Relaxed structures: Immm RbO(011) on F-43m AlP(100)

8 cells of RbO(011) on 10 of AlP(100), with [31-1] along [01-1]; the film is strained by +0.5% and −2.6% in the plane and +1.2% along its normal. The learned potential PET-MAD placed the film on the substrate, for up to three pairs of terminations. DFT then relaxed up to 6 Å on each side of the interface, with the rest of the substrate held and the rest of the film rigid, and the same atoms of each slab alone.

The interface (70 Al, 64 O, 70 P and 64 Rb atoms), relaxed in r2SCAN+rVV10:
268
Lattice="0 7.7267 0 -19.3167 -3.8633 0 0 0 50.4" pbc="T T F"
Al -17.381 -1.929 7.284
Al -9.655 -1.929 7.284
P -13.519 -0.247 7.256
P -5.792 -0.247 7.256
P -17.384 0.253 7.257
P -9.658 0.253 7.257
P -1.931 0.253 7.257
Al -13.518 1.935 7.284
Al -5.791 1.935 7.284
P -17.382 3.616 7.256
P -9.656 3.616 7.256
P -1.929 3.616 7.256
P -13.521 4.116 7.257
P -5.794 4.116 7.257
Al -1.928 5.798 7.284
Al -15.452 0 8.664
Al -11.59 -0.003 8.667
Al -7.725 0 8.664
Al -3.864 -0.003 8.667
Al 0.001 0 8.664
Al -15.454 3.86 8.667
Al -11.589 3.863 8.664
Al -7.727 3.86 8.667
Al -3.862 3.863 8.664
Al 0 3.86 8.667
P -19.299 -1.934 10.057
P -15.47 -1.933 10.054
P -11.572 -1.934 10.057
P -15.436 1.929 10.057
P -11.607 1.93 10.054
P -7.709 1.929 10.057
P -3.88 1.931 10.054
P -7.743 5.794 10.054
P -3.846 5.792 10.057
P -0.017 5.794 10.054
Al -17.382 -1.931 11.432
Al -13.522 -1.933 11.407
Al -9.655 -1.931 11.432
Al -17.385 1.931 11.407
Al -13.519 1.932 11.432
Al -9.658 1.931 11.407
Al -5.792 1.932 11.432
Al -1.932 1.931 11.407
Al -5.795 5.794 11.407
Al -1.929 5.796 11.432
P -17.385 0 12.784
P -13.522 0 12.784
P -9.658 0 12.784
P -5.795 0 12.784
P -1.932 0 12.784
P -17.385 3.863 12.784
P -13.522 3.863 12.784
P -9.658 3.863 12.784
P -5.795 3.863 12.784
P -1.932 3.863 12.784
Al -15.453 0 14.15
Al -11.59 0 14.15
Al -7.727 0 14.15
Al -3.863 0 14.15
Al 0 0 14.15
Al -15.453 3.863 14.15
Al -11.59 3.863 14.15
Al -7.727 3.863 14.15
Al -3.863 3.863 14.15
Al 0 3.863 14.15
P -15.453 -1.932 15.515
P -11.59 -1.932 15.515
P -15.453 1.932 15.515
P -11.59 1.932 15.515
P -7.727 1.932 15.515
P -3.863 1.932 15.515
P 0 1.932 15.515
P -7.727 5.795 15.515
P -3.863 5.795 15.515
P 0 5.795 15.515
Al -17.385 -1.932 16.881
Al -13.522 -1.932 16.881
Al -9.658 -1.932 16.881
Al -17.385 1.932 16.881
Al -13.522 1.932 16.881
Al -9.658 1.932 16.881
Al -5.795 1.932 16.881
Al -1.932 1.932 16.881
Al -5.795 5.795 16.881
Al -1.932 5.795 16.881
P -17.385 0 18.247
P -13.522 0 18.247
P -9.658 0 18.247
P -5.795 0 18.247
P -1.932 0 18.247
P -17.385 3.863 18.247
P -13.522 3.863 18.247
P -9.658 3.863 18.247
P -5.795 3.863 18.247
P -1.932 3.863 18.247
Al -15.45 -0.009 19.635
Al -11.589 -0.001 19.584
Al -3.865 -0.02 19.589
Al -3.862 3.839 19.604
Al -0.011 3.838 19.599
Al -15.446 3.857 19.588
Al -11.587 3.865 19.625
Al -7.714 3.854 19.61
Al -0.01 7.703 19.643
Al -7.715 0 19.651
P -3.866 1.894 20.913
P -3.853 5.78 20.9
P -15.422 -1.982 21.011
P -11.577 -1.898 20.967
P -11.573 1.897 20.971
P -0.044 1.941 21.05
P -15.436 1.965 21.013
P -0.028 5.728 21.041
P -7.664 1.961 21.076
P -7.682 5.752 21.057
Al -17.37 -1.982 22.391
Al -13.458 -1.926 22.408
Al -9.686 -1.906 22.401
Al -2.092 1.825 22.436
Al -17.379 1.908 22.414
Al -13.469 1.932 22.395
Al -9.673 1.938 22.401
Al -5.629 5.799 22.422
Al -2.062 5.777 22.409
Al -5.615 1.875 22.472
Al -0.042 3.792 23.04
Al -7.68 3.884 23.049
Al -15.41 3.828 23.268
Al -11.576 0.088 23.634
P -5.835 -0.054 23.801
P -1.781 -0.079 23.782
P -17.238 -0.048 23.761
P -13.77 0.002 23.819
P -9.383 0.013 23.819
P -17.559 3.836 23.815
P -2.137 3.808 23.76
P -13.261 3.866 23.799
P -9.805 3.88 23.763
P -5.592 3.852 23.804
Al -3.8 -0.372 24.839
O -3.474 6.937 26.512
Rb -3.724 3.8 26.722
Rb -15.767 -2.22 26.829
Rb -6.815 -0.155 26.843
Rb -0.886 1.019 26.755
Rb -10.978 -1.464 26.932
Rb -18.196 1.261 26.866
Rb -13.4 2.044 26.882
Rb -8.566 3.025 26.921
O -10.748 1.312 27.648
O -4.353 6.417 27.591
O -15.56 0.486 27.697
O -5.93 2.358 27.709
O -13.152 4.764 27.721
O -1.072 3.548 27.762
O -17.899 3.943 27.792
O -8.389 5.71 27.796
O -16.438 -0.136 28.696
O -11.607 0.721 28.694
O -1.985 2.861 28.727
O -18.886 3.327 28.715
O -14.024 4.158 28.734
O -6.729 1.785 28.838
O -9.21 5.044 28.828
Rb -4.068 1.093 29.105
Rb -1.794 5.675 29.086
Rb -6.468 4.518 29.223
Rb -13.775 -0.826 29.295
Rb -16.169 2.591 29.328
Rb -11.364 3.444 29.301
Rb -18.58 -1.648 29.369
Rb -9.01 0.123 29.381
Rb -16.426 -0.166 31.623
Rb -11.626 0.783 31.63
Rb -6.789 1.767 31.619
Rb -1.953 2.73 31.597
Rb -18.854 3.205 31.603
Rb -14.023 4.175 31.619
Rb -9.207 5.113 31.637
Rb -4.364 6.11 31.701
O -18.639 -1.788 32.189
O -13.81 -0.822 32.189
O -8.981 0.143 32.189
O -4.152 1.109 32.189
O -16.224 2.558 32.189
O -11.395 3.524 32.189
O -6.566 4.49 32.189
O -1.737 5.456 32.189
O -14.586 -1.418 33.342
O -9.757 -0.453 33.342
O -4.928 0.513 33.342
O -0.099 1.479 33.342
O -17.001 1.962 33.342
O -12.171 2.928 33.342
O -7.342 3.894 33.342
O -2.513 4.859 33.342
Rb -16.786 -3.023 33.898
Rb -11.957 -2.057 33.898
Rb -7.128 -1.091 33.898
Rb -2.298 -0.125 33.898
Rb -19.201 0.357 33.898
Rb -14.371 1.323 33.898
Rb -9.542 2.289 33.898
Rb -4.713 3.255 33.898
Rb -14.636 -1.443 36.231
Rb -9.806 -0.477 36.231
Rb -4.977 0.489 36.231
Rb -0.148 1.455 36.231
Rb -17.05 1.938 36.231
Rb -12.221 2.904 36.231
Rb -7.392 3.869 36.231
Rb -2.563 4.835 36.231
O -16.836 -3.042 36.785
O -12.007 -2.076 36.785
O -7.178 -1.11 36.785
O -2.349 -0.144 36.785
O -19.251 0.339 36.785
O -14.422 1.304 36.785
O -9.593 2.27 36.785
O -4.763 3.236 36.785
O -15.198 0.708 37.938
O -10.369 1.674 37.938
O -5.54 2.64 37.938
O -0.71 3.606 37.938
O -17.613 4.089 37.938
O -12.783 5.055 37.938
O -7.954 6.021 37.938
O -3.125 6.986 37.938
Rb -17.398 -0.896 38.495
Rb -12.569 0.07 38.495
Rb -7.739 1.036 38.495
Rb -2.91 2.001 38.495
Rb -14.983 3.45 38.495
Rb -10.154 4.416 38.495
Rb -5.325 5.382 38.495
Rb -0.496 6.348 38.495
Rb -15.245 0.714 40.824
Rb -10.415 1.68 40.824
Rb -5.586 2.645 40.824
Rb -0.757 3.611 40.824
Rb -17.659 4.094 40.824
Rb -12.83 5.06 40.824
Rb -8.001 6.026 40.824
Rb -3.171 6.992 40.824
O -17.433 -0.909 41.404
O -12.604 0.057 41.404
O -7.775 1.023 41.404
O -2.946 1.989 41.404
O -15.019 3.437 41.404
O -10.19 4.403 41.404
O -5.361 5.369 41.404
O -0.531 6.335 41.404
O -18.256 -1.502 42.525
O -13.427 -0.536 42.525
O -8.598 0.43 42.525
O -3.769 1.396 42.525
O -15.842 2.845 42.525
O -11.013 3.81 42.525
O -6.184 4.776 42.525
O -1.354 5.742 42.525
Rb -15.618 -2.166 43.124
Rb -10.789 -1.2 43.124
Rb -5.959 -0.235 43.124
Rb -1.13 0.731 43.124
Rb -18.032 1.214 43.124
Rb -13.203 2.18 43.124
Rb -8.374 3.146 43.124
Rb -3.545 4.112 43.124

The strained slab of Immm RbO(011) alone (64 O and 64 Rb atoms), relaxed in r2SCAN+rVV10:
128
Lattice="0 7.7267 0 -19.3167 -3.8633 0 0 0 30.24" pbc="T T F"
Rb -15.73 -2.343 7.064
Rb -10.901 -1.378 7.063
Rb -6.071 -0.412 7.065
Rb -1.242 0.555 7.065
Rb -18.144 1.037 7.064
Rb -13.315 2.003 7.063
Rb -8.486 2.968 7.064
Rb -3.656 3.935 7.065
O -15.497 0.385 7.684
O -10.668 1.35 7.684
O -5.839 2.316 7.685
O -1.01 3.283 7.686
O -17.912 3.766 7.685
O -13.083 4.731 7.684
O -8.254 5.696 7.684
O -3.424 6.663 7.686
O -16.358 -0.234 8.753
O -11.53 0.731 8.752
O -6.7 1.698 8.753
O -1.87 2.664 8.754
O -18.773 3.147 8.753
O -13.944 4.112 8.752
O -9.115 5.078 8.752
O -4.285 6.045 8.754
Rb -18.521 -1.839 9.368
Rb -13.693 -0.874 9.368
Rb -8.864 0.092 9.368
Rb -4.035 1.059 9.368
Rb -16.107 2.507 9.368
Rb -11.279 3.472 9.368
Rb -6.45 4.439 9.368
Rb -1.619 5.405 9.369
Rb -16.379 -0.196 11.685
Rb -11.55 0.77 11.685
Rb -6.721 1.735 11.685
Rb -1.892 2.701 11.684
Rb -18.794 3.184 11.684
Rb -13.964 4.15 11.685
Rb -9.135 5.116 11.685
Rb -4.306 6.081 11.684
O -18.576 -1.809 12.244
O -13.747 -0.843 12.244
O -8.918 0.123 12.244
O -4.089 1.089 12.244
O -16.162 2.537 12.244
O -11.333 3.503 12.244
O -6.504 4.469 12.244
O -1.674 5.435 12.244
O -14.524 -1.439 13.397
O -9.694 -0.473 13.397
O -4.865 0.493 13.397
O -0.036 1.458 13.397
O -16.938 1.941 13.397
O -12.109 2.907 13.397
O -7.28 3.873 13.397
O -2.451 4.839 13.397
Rb -16.723 -3.044 13.954
Rb -11.894 -2.078 13.954
Rb -7.065 -1.112 13.954
Rb -2.236 -0.146 13.954
Rb -19.138 0.337 13.954
Rb -14.309 1.303 13.954
Rb -9.48 2.269 13.954
Rb -4.651 3.234 13.954
Rb -14.573 -1.463 16.286
Rb -9.744 -0.497 16.286
Rb -4.915 0.468 16.286
Rb -0.086 1.434 16.286
Rb -16.988 1.917 16.286
Rb -12.158 2.883 16.286
Rb -7.329 3.849 16.286
Rb -2.5 4.815 16.286
O -16.774 -3.062 16.841
O -11.945 -2.097 16.841
O -7.115 -1.131 16.841
O -2.286 -0.165 16.841
O -19.188 0.318 16.841
O -14.359 1.284 16.841
O -9.53 2.25 16.841
O -4.701 3.216 16.841
O -15.135 0.688 17.993
O -10.306 1.654 17.993
O -5.477 2.62 17.993
O -0.648 3.585 17.993
O -17.55 4.068 17.993
O -12.721 5.034 17.993
O -7.892 6 17.993
O -3.062 6.966 17.993
Rb -17.335 -0.917 18.55
Rb -12.506 0.049 18.55
Rb -7.677 1.015 18.55
Rb -2.848 1.981 18.55
Rb -14.921 3.43 18.55
Rb -10.092 4.395 18.55
Rb -5.262 5.361 18.55
Rb -0.433 6.327 18.55
Rb -15.182 0.693 20.879
Rb -10.353 1.659 20.879
Rb -5.524 2.625 20.879
Rb -0.694 3.591 20.879
Rb -17.597 4.074 20.879
Rb -12.767 5.039 20.879
Rb -7.938 6.005 20.879
Rb -3.109 6.971 20.879
O -17.371 -0.929 21.459
O -12.542 0.036 21.459
O -7.713 1.002 21.459
O -2.883 1.968 21.459
O -14.956 3.417 21.459
O -10.127 4.383 21.459
O -5.298 5.349 21.459
O -0.469 6.314 21.459
O -18.194 -1.522 22.581
O -13.365 -0.556 22.581
O -8.536 0.409 22.581
O -3.706 1.375 22.581
O -15.779 2.824 22.581
O -10.95 3.79 22.581
O -6.121 4.756 22.581
O -1.292 5.722 22.581
Rb -15.555 -2.187 23.18
Rb -10.726 -1.221 23.18
Rb -5.897 -0.255 23.18
Rb -1.068 0.711 23.18
Rb -17.97 1.194 23.18
Rb -13.14 2.159 23.18
Rb -8.311 3.125 23.18
Rb -3.482 4.091 23.18

The interface (70 Al, 64 O, 70 P and 64 Rb atoms), relaxed in r2SCAN+rVV10:
268
Lattice="0 7.7267 0 -19.3167 -3.8633 0 0 0 51.84" pbc="T T F"
P -13.52 -0.013 6.592
P -5.793 -0.013 6.592
P -17.383 3.85 6.592
P -9.656 3.85 6.592
P -1.929 3.85 6.592
Al -14.96 -0.002 8.284
Al -12.085 0.002 8.288
Al -7.234 -0.002 8.284
Al -4.359 0.002 8.288
Al -18.824 3.862 8.284
Al -15.949 3.865 8.288
Al -11.097 3.862 8.284
Al -8.222 3.865 8.288
Al -3.37 3.862 8.284
Al -0.495 3.865 8.288
P -19.315 -1.932 9.556
P -15.457 -1.93 9.559
P -11.588 -1.932 9.556
P -15.451 1.931 9.556
P -11.594 1.934 9.559
P -7.725 1.931 9.556
P -3.867 1.934 9.559
P -7.73 5.797 9.559
P -3.861 5.794 9.556
P -0.004 5.797 9.559
Al -13.52 -1.964 10.934
Al -17.385 -1.901 10.939
Al -9.658 -1.901 10.939
Al -17.384 1.899 10.934
Al -9.657 1.899 10.934
Al -1.93 1.899 10.934
Al -13.521 1.963 10.939
Al -5.795 1.963 10.939
Al -5.793 5.763 10.934
Al -1.931 5.826 10.939
P -17.385 0 12.314
P -13.521 -0.003 12.275
P -9.659 0 12.314
P -5.794 -0.003 12.275
P -1.932 0 12.314
P -17.384 3.861 12.275
P -13.522 3.864 12.314
P -9.658 3.861 12.275
P -5.795 3.864 12.314
P -1.931 3.861 12.275
Al -15.453 0 13.656
Al -11.59 0 13.656
Al -7.727 0 13.656
Al -3.863 0 13.656
Al 0 0 13.656
Al -15.453 3.863 13.656
Al -11.59 3.863 13.656
Al -7.727 3.863 13.656
Al -3.863 3.863 13.656
Al 0 3.863 13.656
P -15.453 -1.932 15.022
P -11.59 -1.932 15.022
P -15.453 1.932 15.022
P -11.59 1.932 15.022
P -7.727 1.932 15.022
P -3.863 1.932 15.022
P 0 1.932 15.022
P -7.727 5.795 15.022
P -3.863 5.795 15.022
P 0 5.795 15.022
Al -17.385 -1.932 16.388
Al -13.522 -1.932 16.388
Al -9.658 -1.932 16.388
Al -17.385 1.932 16.388
Al -13.522 1.932 16.388
Al -9.658 1.932 16.388
Al -5.795 1.932 16.388
Al -1.932 1.932 16.388
Al -5.795 5.795 16.388
Al -1.932 5.795 16.388
P -17.385 0 17.754
P -13.522 0 17.754
P -9.658 0 17.754
P -5.795 0 17.754
P -1.932 0 17.754
P -17.385 3.863 17.754
P -13.522 3.863 17.754
P -9.658 3.863 17.754
P -5.795 3.863 17.754
P -1.932 3.863 17.754
Al -15.453 0 19.12
Al -11.59 0 19.12
Al -7.727 0 19.12
Al -3.863 0 19.12
Al 0 0 19.12
Al -15.453 3.863 19.12
Al -11.59 3.863 19.12
Al -7.727 3.863 19.12
Al -3.863 3.863 19.12
Al 0 3.863 19.12
P -19.297 -1.933 20.493
P -15.453 -1.933 20.487
P -11.614 -1.931 20.491
P -19.312 1.931 20.48
P -15.455 1.931 20.506
P -11.596 1.932 20.48
P -7.726 1.931 20.52
P -3.875 1.93 20.481
P -7.715 5.797 20.481
P -3.864 5.797 20.518
Al -9.66 -1.926 21.815
Al -1.935 1.924 21.819
Al -17.362 -1.933 21.874
Al -13.545 -1.938 21.879
Al -17.4 1.927 21.868
Al -13.51 1.93 21.866
Al -9.688 1.934 21.867
Al -5.777 1.927 21.886
Al -5.813 5.804 21.885
Al -1.903 5.793 21.865
P -9.688 -0.025 23.219
P -1.908 0.022 23.223
P -1.9 3.831 23.211
P -9.693 3.899 23.21
P -17.382 0 23.261
P -13.526 0.002 23.254
P -5.797 0.002 23.306
P -17.383 3.857 23.255
P -13.53 3.852 23.265
P -5.792 3.866 23.279
Al -19.308 -3.339 24.504
Al -19.31 -0.524 24.512
Al -11.603 -0.522 24.505
Al -3.807 -0.525 24.483
Al -15.45 0.515 24.51
Al -7.791 0.525 24.476
Al -15.463 3.33 24.512
Al -7.781 3.378 24.452
Al -11.601 4.368 24.516
Al -3.805 4.359 24.46
P -8.122 1.97 26.149
P -3.449 5.763 26.161
P -19.237 -1.936 26.263
P -11.711 -1.937 26.251
P -15.498 1.921 26.264
Rb -16.777 -0.276 28.762
Rb -11.907 0.652 28.767
Rb -2.269 2.658 28.844
Rb -19.168 3.133 28.769
Rb -14.263 4.094 28.75
Rb -9.475 4.964 28.852
Rb -4.744 6.005 29.131
Rb -7.041 1.62 29.16
O -18.935 -1.898 29.726
O -14.138 -0.941 29.693
O -16.557 2.451 29.703
O -11.696 3.376 29.708
O -9.297 -0.015 29.771
O -2.036 5.33 29.776
O -4.425 0.989 29.851
O -6.88 4.36 29.857
O -14.986 -1.551 30.714
O -0.458 1.349 30.741
O -17.399 1.836 30.719
O -12.568 2.772 30.717
O -10.167 -0.621 30.774
O -2.841 4.721 30.833
O -5.237 0.4 30.928
O -7.734 3.763 30.887
Rb -17.109 -3.158 31.312
Rb -12.319 -2.208 31.297
Rb -14.724 1.192 31.277
Rb -9.925 2.13 31.344
Rb -0.19 4.083 31.344
Rb -7.505 -1.232 31.412
Rb -2.562 -0.257 31.383
Rb -5.008 3.135 31.43
Rb -14.975 -1.545 33.669
Rb -10.162 -0.594 33.688
Rb -5.317 0.371 33.709
Rb -0.482 1.354 33.682
Rb -17.387 1.834 33.674
Rb -12.57 2.794 33.672
Rb -7.744 3.746 33.706
Rb -2.896 4.733 33.697
O -17.175 -3.167 34.261
O -12.346 -2.201 34.261
O -7.517 -1.236 34.261
O -2.688 -0.27 34.261
O -14.761 1.179 34.261
O -9.932 2.145 34.261
O -5.103 3.111 34.261
O -0.273 4.076 34.261
O -15.537 0.583 35.414
O -10.708 1.549 35.414
O -5.879 2.515 35.414
O -1.05 3.48 35.414
O -17.952 3.963 35.414
O -13.122 4.929 35.414
O -8.293 5.895 35.414
O -3.464 6.861 35.414
Rb -17.737 -1.022 35.971
Rb -12.908 -0.056 35.971
Rb -8.079 0.91 35.971
Rb -3.249 1.876 35.971
Rb -15.322 3.325 35.971
Rb -10.493 4.291 35.971
Rb -5.664 5.256 35.971
Rb -0.835 6.222 35.971
Rb -15.586 0.559 38.303
Rb -10.757 1.524 38.303
Rb -5.928 2.49 38.303
Rb -1.099 3.456 38.303
Rb -18.001 3.939 38.303
Rb -13.172 4.905 38.303
Rb -8.343 5.871 38.303
Rb -3.514 6.837 38.303
O -17.787 -1.04 38.858
O -12.958 -0.075 38.858
O -8.129 0.891 38.858
O -3.3 1.857 38.858
O -15.373 3.306 38.858
O -10.544 4.272 38.858
O -5.714 5.237 38.858
O -0.885 6.203 38.858
O -18.564 -1.637 40.011
O -13.734 -0.671 40.011
O -8.905 0.295 40.011
O -4.076 1.261 40.011
O -16.149 2.71 40.011
O -11.32 3.676 40.011
O -6.49 4.641 40.011
O -1.661 5.607 40.011
Rb -15.934 -2.275 40.567
Rb -11.105 -1.309 40.567
Rb -6.276 -0.344 40.567
Rb -1.447 0.622 40.567
Rb -18.349 1.105 40.567
Rb -13.52 2.071 40.567
Rb -8.69 3.037 40.567
Rb -3.861 4.003 40.567
Rb -18.61 -1.631 42.896
Rb -13.781 -0.665 42.896
Rb -8.952 0.301 42.896
Rb -4.122 1.266 42.896
Rb -16.195 2.715 42.896
Rb -11.366 3.681 42.896
Rb -6.537 4.647 42.896
Rb -1.708 5.613 42.896
O -15.97 -2.288 43.476
O -11.141 -1.322 43.476
O -6.311 -0.356 43.476
O -1.482 0.61 43.476
O -18.384 1.092 43.476
O -13.555 2.058 43.476
O -8.726 3.024 43.476
O -3.897 3.99 43.476
O -16.793 -2.881 44.598
O -11.964 -1.915 44.598
O -7.135 -0.949 44.598
O -2.305 0.017 44.598
O -19.207 0.5 44.598
O -14.378 1.466 44.598
O -9.549 2.431 44.598
O -4.72 3.397 44.598
Rb -16.569 -0.165 45.197
Rb -11.739 0.801 45.197
Rb -6.91 1.767 45.197
Rb -2.081 2.732 45.197
Rb -18.983 3.216 45.197
Rb -14.154 4.181 45.197
Rb -9.325 5.147 45.197
Rb -4.496 6.113 45.197
